Relaxed structures: Pmmn Ag3Sn(100) on Imm2 Cu2GeTe3(010)

4 cells of Ag3Sn(100) on 5 of Cu2GeTe3(010), with [010] along [001]; the film is strained by +3.6% and −2.2% in the plane and −0.4% along its normal. The learned potential PET-MAD placed the film on the substrate, for up to three pairs of terminations. DFT then relaxed up to 6 Å on each side of the interface, with the rest of the substrate held and the rest of the film rigid, and the same atoms of each slab alone.

The interface (60 Ag, 20 Cu, 10 Ge, 20 Sn and 30 Te atoms), relaxed in r2SCAN+rVV10:
140
Lattice="0 5.8861 0 -21.3993 0 0 0 0 35.84" pbc="T T F"
Te -19.266 4.366 6.535
Te -14.986 4.366 6.535
Te -10.706 4.366 6.535
Te -6.427 4.366 6.535
Te -2.147 4.366 6.535
Cu -17.125 5.487 7.214
Cu -12.845 5.487 7.214
Cu -8.565 5.487 7.214
Cu -4.285 5.487 7.214
Cu -0.005 5.487 7.214
Te -17.122 1.495 8.834
Te -12.842 1.495 8.834
Te -8.562 1.495 8.834
Te -4.283 1.495 8.834
Te -0.003 1.495 8.834
Ge -19.263 3.132 8.788
Ge -14.983 3.132 8.788
Ge -10.703 3.132 8.788
Ge -6.423 3.132 8.788
Ge -2.143 3.132 8.788
Cu -17.117 0.016 10.914
Cu -12.837 0.016 10.914
Cu -8.558 0.016 10.914
Cu -4.278 0.016 10.914
Cu 0.002 0.016 10.914
Te -19.258 4.535 10.99
Te -14.978 4.535 10.99
Te -10.698 4.535 10.99
Te -6.418 4.535 10.99
Te -2.139 4.535 10.99
Te -4.275 1.65 12.83
Te -21.388 1.588 12.905
Te -17.135 1.578 12.914
Te -12.815 1.562 12.939
Te -8.572 1.593 12.912
Cu -14.969 2.918 12.998
Cu -6.442 2.95 12.984
Cu -19.261 2.973 13.031
Cu -10.699 2.982 13.047
Cu -2.112 2.955 12.99
Ge -17.173 0.031 15.023
Ge -4.263 0.226 14.972
Te -6.387 4.467 15.049
Ge -12.803 0.052 15.091
Ge -8.522 0.197 15.117
Ge -0.034 0.198 15.109
Te -2.158 4.455 15.067
Te -19.336 4.326 15.213
Te -14.993 4.312 15.159
Te -10.623 4.333 15.236
Te -4.257 1.833 17.047
Te -17.215 1.531 17.209
Te -12.794 1.614 17.265
Te -8.24 1.774 17.288
Te -0.285 1.8 17.273
Cu -15.049 2.946 17.326
Cu -6.167 3.572 17.399
Cu -19.345 2.983 17.46
Cu -10.572 2.992 17.479
Cu -2.376 3.606 17.452
Ag -6.938 5.647 19.297
Ag -1.508 5.669 19.315
Sn -4.273 4.329 19.351
Sn -20.225 4.4 19.535
Sn -14.89 4.444 19.53
Sn -9.617 4.448 19.529
Ag -17.549 0.019 19.572
Ag -12.296 0.025 19.561
Ag -14.966 1.497 19.639
Ag -4.224 1.27 19.738
Ag -20.196 1.406 19.676
Ag -9.737 1.442 19.681
Ag -17.574 3.075 19.664
Ag -12.182 3.078 19.72
Ag -6.844 2.799 19.764
Ag -1.528 2.846 19.771
Ag -7.814 4.375 21.927
Ag -21.249 5.818 21.909
Ag -10.542 5.845 21.946
Ag -5.229 5.756 21.91
Ag -15.851 5.862 21.932
Sn -7.787 1.387 21.986
Sn -2.43 1.394 21.987
Sn -18.498 1.477 21.987
Sn -13.163 1.502 22.004
Ag -21.145 2.936 21.97
Ag -10.456 2.941 22.005
Ag -5.06 2.892 21.959
Ag -15.844 2.961 21.966
Ag -18.47 4.449 21.988
Ag -2.447 4.407 21.952
Ag -13.157 4.453 21.968
Ag -20.295 1.458 24.324
Ag -14.945 1.458 24.324
Ag -9.596 1.458 24.324
Ag -4.246 1.458 24.324
Ag -17.564 2.929 24.324
Ag -12.214 2.929 24.324
Ag -6.864 2.929 24.324
Ag -1.514 2.929 24.324
Sn -20.263 4.401 24.324
Sn -14.913 4.401 24.324
Sn -9.563 4.401 24.324
Sn -4.214 4.401 24.324
Ag -17.564 5.873 24.324
Ag -12.214 5.873 24.324
Ag -6.864 5.873 24.324
Ag -1.514 5.873 24.324
Sn -18.492 1.461 26.695
Sn -13.143 1.461 26.695
Sn -7.793 1.461 26.695
Sn -2.443 1.461 26.695
Ag -21.174 2.968 26.713
Ag -15.824 2.968 26.713
Ag -10.475 2.968 26.713
Ag -5.125 2.968 26.713
Ag -18.514 4.403 26.705
Ag -13.164 4.403 26.705
Ag -7.814 4.403 26.705
Ag -2.464 4.403 26.705
Ag -21.169 5.844 26.712
Ag -15.819 5.844 26.712
Ag -10.469 5.844 26.712
Ag -5.119 5.844 26.712
Ag -17.565 2.947 29.029
Ag -12.215 2.947 29.029
Ag -6.865 2.947 29.029
Ag -1.515 2.947 29.029
Ag -17.56 5.861 29.027
Ag -12.21 5.861 29.027
Ag -6.861 5.861 29.027
Ag -1.511 5.861 29.027
Ag -20.308 1.463 29.066
Ag -14.959 1.463 29.066
Ag -9.609 1.463 29.066
Ag -4.259 1.463 29.066
Sn -20.273 4.406 29.291
Sn -14.923 4.406 29.291
Sn -9.573 4.406 29.291
Sn -4.223 4.406 29.291

The strained slab of Pmmn Ag3Sn(100) alone (60 Ag and 20 Sn atoms), relaxed in r2SCAN+rVV10:
80
Lattice="0 5.8861 0 -21.3993 0 0 0 0 23.04" pbc="T T F"
Sn -20.245 4.39 6.664
Sn -14.895 4.389 6.665
Sn -9.544 4.39 6.665
Sn -4.195 4.391 6.665
Ag -20.338 1.448 6.763
Ag -14.99 1.446 6.764
Ag -9.637 1.447 6.764
Ag -4.287 1.448 6.764
Ag -17.57 2.926 6.813
Ag -12.22 2.926 6.814
Ag -6.87 2.926 6.813
Ag -1.521 2.925 6.813
Ag -17.572 5.854 6.813
Ag -12.22 5.854 6.814
Ag -6.87 5.855 6.814
Ag -1.521 5.854 6.813
Ag -21.205 2.944 9.144
Ag -15.854 2.943 9.144
Ag -10.504 2.943 9.144
Ag -5.155 2.944 9.144
Ag -21.204 5.835 9.143
Ag -15.855 5.835 9.143
Ag -10.504 5.835 9.144
Ag -5.154 5.836 9.144
Sn -18.547 1.446 9.159
Sn -13.197 1.446 9.158
Sn -7.846 1.446 9.158
Sn -2.496 1.446 9.159
Ag -18.515 4.389 9.156
Ag -13.165 4.389 9.156
Ag -7.815 4.39 9.156
Ag -2.466 4.389 9.156
Ag -20.306 1.446 11.522
Ag -14.957 1.446 11.522
Ag -9.607 1.446 11.522
Ag -4.257 1.446 11.522
Ag -17.575 2.916 11.522
Ag -12.225 2.916 11.522
Ag -6.875 2.916 11.522
Ag -1.526 2.916 11.522
Sn -20.274 4.389 11.522
Sn -14.924 4.389 11.522
Sn -9.575 4.389 11.522
Sn -4.225 4.389 11.522
Ag -17.575 5.86 11.522
Ag -12.225 5.86 11.522
Ag -6.875 5.86 11.522
Ag -1.525 5.86 11.522
Sn -18.504 1.449 13.893
Sn -13.154 1.449 13.893
Sn -7.804 1.449 13.893
Sn -2.454 1.449 13.893
Ag -21.185 2.956 13.911
Ag -15.835 2.956 13.911
Ag -10.486 2.956 13.911
Ag -5.136 2.956 13.911
Ag -18.525 4.391 13.903
Ag -13.175 4.391 13.903
Ag -7.825 4.391 13.903
Ag -2.475 4.391 13.903
Ag -21.18 5.831 13.91
Ag -15.83 5.831 13.91
Ag -10.48 5.831 13.91
Ag -5.13 5.831 13.91
Ag -17.576 2.934 16.227
Ag -12.226 2.934 16.227
Ag -6.876 2.934 16.227
Ag -1.526 2.934 16.227
Ag -17.571 5.849 16.225
Ag -12.221 5.849 16.225
Ag -6.872 5.849 16.225
Ag -1.522 5.849 16.225
Ag -20.32 1.45 16.264
Ag -14.97 1.45 16.264
Ag -9.62 1.45 16.264
Ag -4.27 1.45 16.264
Sn -20.284 4.394 16.489
Sn -14.934 4.394 16.489
Sn -9.584 4.394 16.489
Sn -4.234 4.394 16.489
